Relaxed structures: I-42d MgGeP2(001) on P212121 BaSiO3(001)

4 cells of MgGeP2(001) on 5 of BaSiO3(001), with [010] along [010]; the film is strained by −0.6% and −2.9% in the plane and +2.5% along its normal. The learned potential PET-MAD placed the film on the substrate, for up to three pairs of terminations. DFT then relaxed up to 6 Å on each side of the interface, with the rest of the substrate held and the rest of the film rigid, and the same atoms of each slab alone.

The interface (30 Ba, 28 Ge, 28 Mg, 90 O, 56 P and 30 Si atoms), relaxed in r2SCAN+rVV10:
262
Lattice="0 5.5765 0 -22.8471 0 0 0 0 50.4" pbc="T T F"
O -19.374 2.272 6.54
O -14.805 2.272 6.54
O -10.235 2.272 6.54
O -5.666 2.272 6.54
O -1.097 2.272 6.54
Ba -21.589 3.793 6.83
Ba -17.02 3.793 6.83
Ba -12.45 3.793 6.83
Ba -7.881 3.793 6.83
Ba -3.311 3.793 6.83
O -19.38 5.154 7.327
O -14.811 5.154 7.327
O -10.241 5.154 7.327
O -5.672 5.154 7.327
O -1.102 5.154 7.327
Si -19.076 1.128 7.597
Si -14.507 1.128 7.597
Si -9.937 1.128 7.597
Si -5.368 1.128 7.597
Si -0.798 1.128 7.597
O -22.007 1.173 7.977
O -17.437 1.173 7.977
O -12.868 1.173 7.977
O -8.299 1.173 7.977
O -3.729 1.173 7.977
O -19.721 1.515 9.106
O -15.151 1.515 9.106
O -10.582 1.515 9.106
O -6.013 1.515 9.106
O -1.443 1.515 9.106
Si -21.345 1.656 9.425
Si -16.775 1.656 9.425
Si -12.206 1.656 9.425
Si -7.636 1.656 9.425
Si -3.067 1.656 9.425
O -21.642 3.227 9.614
O -17.072 3.227 9.614
O -12.503 3.227 9.614
O -7.934 3.227 9.614
O -3.364 3.227 9.614
Ba -19.302 4.535 10.28
Ba -14.733 4.535 10.28
Ba -10.164 4.535 10.28
Ba -5.594 4.535 10.28
Ba -1.025 4.535 10.28
O -21.688 0.664 10.63
O -17.119 0.664 10.63
O -12.549 0.664 10.63
O -7.98 0.664 10.63
O -3.41 0.664 10.63
O -19.436 3.43 12.664
O -14.866 3.43 12.664
O -10.297 3.43 12.664
O -5.727 3.43 12.664
O -1.158 3.43 12.664
Ba -21.793 1.756 12.987
Ba -17.224 1.756 12.987
Ba -12.654 1.756 12.987
Ba -8.085 1.756 12.987
Ba -3.515 1.756 12.987
O -19.449 0.448 13.575
O -14.879 0.448 13.575
O -10.31 0.448 13.575
O -5.74 0.448 13.575
O -1.171 0.448 13.575
Si -19.749 4.471 13.838
Si -15.179 4.471 13.838
Si -10.61 4.471 13.838
Si -6.04 4.471 13.838
Si -1.471 4.471 13.838
O -21.371 4.358 14.207
O -16.802 4.358 14.207
O -12.232 4.358 14.207
O -7.663 4.358 14.207
O -3.093 4.358 14.207
O -19.086 4.007 15.296
O -14.517 4.007 15.296
O -9.948 4.007 15.296
O -5.378 4.007 15.296
O -0.809 4.007 15.296
Si -22.034 3.893 15.665
Si -17.464 3.893 15.665
Si -12.895 3.893 15.665
Si -8.325 3.893 15.665
Si -3.756 3.893 15.665
O -21.733 2.341 15.928
O -17.164 2.341 15.928
O -12.595 2.341 15.928
O -8.025 2.341 15.928
O -3.456 2.341 15.928
Ba -19.508 1.032 16.516
Ba -14.939 1.032 16.516
Ba -10.37 1.032 16.516
Ba -5.8 1.032 16.516
Ba -1.231 1.032 16.516
O -21.72 4.935 16.839
O -17.151 4.935 16.839
O -12.582 4.935 16.839
O -8.012 4.935 16.839
O -3.443 4.935 16.839
O -14.699 2.118 18.833
O -10.186 2.022 18.918
O -19.451 2.119 18.882
O -5.614 1.993 18.968
O -0.993 2.02 19.045
Ba -17.031 3.749 19.133
Ba -12.43 3.736 19.127
Ba -7.877 3.728 19.2
Ba -3.312 3.726 19.239
Ba -21.602 3.758 19.207
O -14.82 5.072 19.62
O -19.38 5.085 19.682
O -10.207 4.997 19.811
O -5.646 4.994 19.929
O -1.127 5.02 19.924
Si -19.066 1.044 20.001
Si -14.446 1.013 19.959
Si -9.901 0.965 20.084
Si -5.343 0.973 20.171
Si -0.771 0.975 20.236
O -17.425 1.134 20.267
O -12.836 0.988 20.387
O -8.287 1.033 20.487
O -3.739 1.049 20.611
O -22.033 0.919 20.755
O -15.117 1.465 21.405
O -10.589 1.411 21.544
O -19.662 1.456 21.507
O -6.039 1.453 21.619
O -1.469 1.44 21.693
Si -16.752 1.538 21.755
Si -12.224 1.631 21.796
O -12.494 3.207 21.782
Si -7.67 1.663 21.897
O -7.95 3.24 21.893
Si -21.234 1.663 22.019
Si -3.089 1.696 22.004
O -17.041 3.099 21.956
O -21.554 3.233 21.953
O -3.328 3.281 21.953
Ba -14.841 4.411 22.504
Ba -19.112 4.45 22.579
Ba -10.239 4.368 22.711
Ba -0.837 4.427 22.708
O -17.033 0.424 22.839
Ba -5.545 4.399 22.766
O -12.597 0.734 23.074
O -8.058 0.756 23.166
O -3.506 0.86 23.316
O -21.413 0.887 23.419
P -13.023 3.616 24.888
Mg -12.902 1.045 24.976
P -7.965 3.607 25.048
Mg -8.011 1.019 25.095
Mg -3.091 1.084 25.242
P -2.676 3.645 25.166
Mg -20.749 1.172 25.317
P -20.128 3.73 25.38
Ge -18.359 4.217 26.603
Ge -6.652 4.035 26.721
Ge -1.129 4.042 26.664
Ge -12.14 4.102 26.789
P -16.566 2.973 27.268
P -4.937 2.726 27.383
P -22.213 2.78 27.355
P -13.253 0.364 27.495
P -1.981 0.354 27.536
P -19.204 0.519 27.499
P -10.537 2.729 27.528
P -7.604 0.326 27.561
Mg -20.72 4.406 28.673
Mg -15.046 4.457 28.664
Mg -9.224 4.407 28.847
Mg -3.565 4.361 28.76
Ge -17.78 1.748 28.864
Ge -6.292 1.631 28.959
Ge -0.654 1.627 28.952
Ge -12.017 1.669 28.987
P -4.895 0.336 30.247
P -22.057 0.351 30.226
P -16.368 0.421 30.188
P -7.751 2.901 30.244
P -2.09 2.92 30.23
P -19.255 2.968 30.205
P -13.54 2.964 30.185
P -10.625 0.36 30.274
Ge -20.636 1.648 31.575
Ge -14.924 1.648 31.575
Ge -9.212 1.648 31.575
Ge -3.501 1.648 31.575
Mg -17.778 4.437 31.596
Mg -12.066 4.437 31.596
Mg -6.354 4.437 31.596
Mg -0.642 4.437 31.596
P -19.378 0.262 32.939
P -13.667 0.262 32.939
P -7.955 0.262 32.939
P -2.243 0.262 32.939
P -21.887 3.038 32.941
P -16.176 3.038 32.941
P -10.464 3.038 32.941
P -4.752 3.038 32.941
Mg -17.778 1.649 34.293
Mg -12.066 1.649 34.293
Mg -6.354 1.649 34.293
Mg -0.643 1.649 34.293
Ge -20.634 4.441 34.296
Ge -14.922 4.441 34.296
Ge -9.21 4.441 34.296
Ge -3.498 4.441 34.296
P -22.058 0.097 35.653
P -16.346 0.097 35.653
P -10.634 0.097 35.653
P -4.923 0.097 35.653
P -19.213 3.201 35.651
P -13.501 3.201 35.651
P -7.789 3.201 35.651
P -2.078 3.201 35.651
Mg -20.634 1.649 37.02
Mg -14.922 1.649 37.02
Mg -9.21 1.649 37.02
Mg -3.498 1.649 37.02
Ge -17.78 4.436 36.999
Ge -12.068 4.436 36.999
Ge -6.356 4.436 36.999
Ge -0.645 4.436 36.999
P -19.046 0.258 38.34
P -13.334 0.258 38.34
P -7.622 0.258 38.34
P -1.91 0.258 38.34
P -22.201 3.072 38.387
P -16.49 3.072 38.387
P -10.778 3.072 38.387
P -5.066 3.072 38.387
Ge -17.778 1.637 39.678
Ge -12.067 1.637 39.678
Ge -6.355 1.637 39.678
Ge -0.643 1.637 39.678
Mg -20.62 4.507 39.776
Mg -14.908 4.507 39.776
Mg -9.197 4.507 39.776
Mg -3.485 4.507 39.776
P -19.153 2.89 41.069
P -13.441 2.89 41.069
P -7.729 2.89 41.069
P -2.017 2.89 41.069
P -22.17 0.39 41.163
P -16.458 0.39 41.163
P -10.747 0.39 41.163
P -5.035 0.39 41.163
Ge -20.952 2.055 42.219
Ge -15.24 2.055 42.219
Ge -9.528 2.055 42.219
Ge -3.816 2.055 42.219
Mg -17.614 4.15 42.636
Mg -11.902 4.15 42.636
Mg -6.19 4.15 42.636
Mg -0.478 4.15 42.636
P -21.316 3.379 43.89
P -15.604 3.379 43.89
P -9.893 3.379 43.89
P -4.181 3.379 43.89

The strained slab of I-42d MgGeP2(001) alone (28 Ge, 28 Mg and 56 P atoms), relaxed in r2SCAN+rVV10:
112
Lattice="0 5.5765 0 -22.8471 0 0 0 0 33.6" pbc="T T F"
P -19.73 3.859 7.359
P -14.02 3.857 7.358
P -8.309 3.857 7.36
P -2.596 3.858 7.36
Mg -20.361 1.648 8.391
Mg -14.65 1.646 8.391
Mg -8.939 1.646 8.391
Mg -3.227 1.647 8.391
Ge -18.222 4.134 8.883
Ge -12.511 4.133 8.882
Ge -6.8 4.133 8.883
Ge -1.087 4.133 8.883
P -22.229 2.893 9.85
P -16.517 2.893 9.849
P -10.806 2.892 9.85
P -5.094 2.893 9.85
P -19.042 0.309 10.082
P -13.33 0.309 10.082
P -7.619 0.309 10.082
P -1.907 0.309 10.082
Mg -20.715 4.397 11.242
Mg -15.003 4.397 11.242
Mg -9.292 4.396 11.242
Mg -3.58 4.396 11.242
Ge -17.739 1.656 11.427
Ge -12.028 1.655 11.427
Ge -6.316 1.656 11.427
Ge -0.604 1.656 11.427
P -22.037 0.382 12.731
P -16.326 0.381 12.731
P -10.614 0.381 12.731
P -4.902 0.382 12.731
P -19.218 2.934 12.695
P -13.507 2.934 12.695
P -7.795 2.934 12.695
P -2.083 2.934 12.695
Ge -20.614 1.642 14.065
Ge -14.903 1.642 14.065
Ge -9.191 1.642 14.065
Ge -3.479 1.642 14.065
Mg -17.756 4.431 14.086
Mg -12.044 4.431 14.086
Mg -6.333 4.431 14.086
Mg -0.621 4.431 14.086
P -19.357 0.257 15.429
P -13.645 0.257 15.429
P -7.933 0.257 15.429
P -2.222 0.257 15.429
P -21.866 3.033 15.431
P -16.154 3.033 15.431
P -10.443 3.033 15.431
P -4.731 3.033 15.431
Mg -17.757 1.644 16.783
Mg -12.045 1.644 16.783
Mg -6.333 1.644 16.783
Mg -0.621 1.644 16.783
Ge -20.612 4.435 16.786
Ge -14.9 4.435 16.786
Ge -9.188 4.435 16.786
Ge -3.477 4.435 16.786
P -22.037 0.091 18.143
P -16.325 0.091 18.143
P -10.613 0.091 18.143
P -4.901 0.091 18.143
P -19.191 3.196 18.141
P -13.48 3.196 18.141
P -7.768 3.196 18.141
P -2.056 3.196 18.141
Mg -20.612 1.643 19.511
Mg -14.9 1.643 19.511
Mg -9.188 1.643 19.511
Mg -3.477 1.643 19.511
Ge -17.759 4.431 19.489
Ge -12.047 4.431 19.489
Ge -6.335 4.431 19.489
Ge -0.623 4.431 19.489
P -19.024 0.252 20.831
P -13.312 0.252 20.831
P -7.601 0.252 20.831
P -1.889 0.252 20.831
P -22.18 3.066 20.877
P -16.468 3.066 20.877
P -10.756 3.066 20.877
P -5.045 3.066 20.877
Ge -17.757 1.632 22.168
Ge -12.045 1.632 22.168
Ge -6.333 1.632 22.168
Ge -0.622 1.632 22.168
Mg -20.599 4.502 22.266
Mg -14.887 4.502 22.266
Mg -9.175 4.502 22.266
Mg -3.463 4.502 22.266
P -19.131 2.884 23.559
P -13.42 2.884 23.559
P -7.708 2.884 23.559
P -1.996 2.884 23.559
P -22.149 0.385 23.653
P -16.437 0.385 23.653
P -10.725 0.385 23.653
P -5.013 0.385 23.653
Ge -20.93 2.05 24.709
Ge -15.218 2.05 24.709
Ge -9.507 2.05 24.709
Ge -3.795 2.05 24.709
Mg -17.593 4.145 25.126
Mg -11.881 4.145 25.126
Mg -6.169 4.145 25.126
Mg -0.457 4.145 25.126
P -21.295 3.373 26.38
P -15.583 3.373 26.38
P -9.871 3.373 26.38
P -4.16 3.373 26.38
